Relaxed crystal structures

SrBiVO5 (P-1), relaxed in r2SCAN+rVV10:
{"group": "P-1", "cell": {"a": 5.744, "b": 7, "c": 7.116, "alpha": 106.11, "beta": 111.57, "gamma": 98.37}, "sites": [["Sr", "2i", 0.1874, 0.1177, 0.328], ["Bi", "2i", 0.4216, 0.7466, 0.9737], ["V", "2i", 0.1748, 0.6542, 0.3623], ["O", "2i", 0.0465, 0.4026, 0.1881], ["O", "2i", 0.0611, 0.2274, 0.6434], ["O", "2i", 0.2591, 0.9978, 0.9722], ["O", "2i", 0.3606, 0.665, 0.6192], ["O", "2i", 0.3896, 0.804, 0.3057]]}

Sr2Cr3As2O2 (I4/mmm), relaxed in r2SCAN+rVV10:
{"group": "I4/mmm", "cell": {"a": 4.033, "c": 18.487}, "sites": [["Sr", "4e", 0, 0, 0.4113], ["Cr", "2a", 0, 0, 0], ["Cr", "4d", 0, 0.5, 0.25], ["As", "4e", 0, 0, 0.1669], ["O", "4c", 0, 0.5, 0]]}

BaSrGdBiO6 (P-1), relaxed in r2SCAN+rVV10:
{"group": "P-1", "cell": {"a": 6.023, "b": 6.047, "c": 8.523, "alpha": 89.82, "beta": 89.77, "gamma": 89.81}, "sites": [["Ba", "2i", 0.0057, 0.5238, 0.2502], ["Sr", "2i", 0.4926, 0.0319, 0.2489], ["Gd", "1a", 0, 0, 0], ["Gd", "1h", 0.5, 0.5, 0.5], ["Bi", "1b", 0, 0, 0.5], ["Bi", "1e", 0.5, 0.5, 0], ["O", "2i", 0.0855, -0.0012, 0.7398], ["O", "2i", 0.2099, 0.2716, 0.4656], ["O", "2i", 0.2266, 0.2909, 0.0306], ["O", "2i", 0.2749, 0.7947, 0.4509], ["O", "2i", 0.3007, 0.7801, 0.047], ["O", "2i", 0.4348, 0.5394, 0.7597]]}

BaSrGdBiO6 (P21), relaxed in r2SCAN+rVV10:
{"group": "P2_1", "cell": {"a": 6.011, "b": 6.052, "c": 8.524, "beta": 89.79}, "sites": [["Gd", "2a", 0.7488, 0, 0.7463], ["Bi", "2a", 0.7521, 0.0018, 0.2564], ["Ba", "2a", 0.7584, 0.5261, 0.0005], ["Sr", "2a", 0.7447, 0.4636, 0.4997], ["O", "2a", 0.8397, 0.0328, 0.4925], ["O", "2a", 0.6866, 0.9919, 0.0123], ["O", "2a", 0.9538, 0.2807, 0.2173], ["O", "2a", 0.5482, 0.7255, 0.3003], ["O", "2a", 0.9719, 0.2966, 0.7805], ["O", "2a", 0.5242, 0.7073, 0.7001]]}

BaSrGdNbO6 (P21), relaxed in r2SCAN+rVV10:
{"group": "P2_1", "cell": {"a": 5.924, "b": 5.94, "c": 8.373, "beta": 89.72}, "sites": [["Gd", "2a", 0.7479, 0, 0.7471], ["Nb", "2a", 0.7528, 0.0022, 0.2578], ["Ba", "2a", 0.7567, 0.5205, 0], ["Sr", "2a", 0.7461, 0.4697, 0.4993], ["O", "2a", 0.832, 0.0285, 0.4863], ["O", "2a", 0.6943, 0.9983, 0.0207], ["O", "2a", 0.9514, 0.2714, 0.2216], ["O", "2a", 0.5495, 0.7394, 0.2966], ["O", "2a", 0.9858, 0.2995, 0.7755], ["O", "2a", 0.5126, 0.7061, 0.7036]]}

SrBiVO5 (P-1), relaxed in PBEsol:
{"group": "P-1", "cell": {"a": 5.796, "b": 7.032, "c": 7.136, "alpha": 104.75, "beta": 111.65, "gamma": 99.46}, "sites": [["Sr", "2i", 0.1861, 0.1125, 0.3255], ["Bi", "2i", 0.412, 0.7474, 0.9729], ["V", "2i", 0.1797, 0.6569, 0.3735], ["O", "2i", 0.0448, 0.4059, 0.2042], ["O", "2i", 0.0497, 0.2242, 0.6283], ["O", "2i", 0.2573, 0.9989, 0.9705], ["O", "2i", 0.3746, 0.6705, 0.6284], ["O", "2i", 0.3867, 0.804, 0.3066]]}
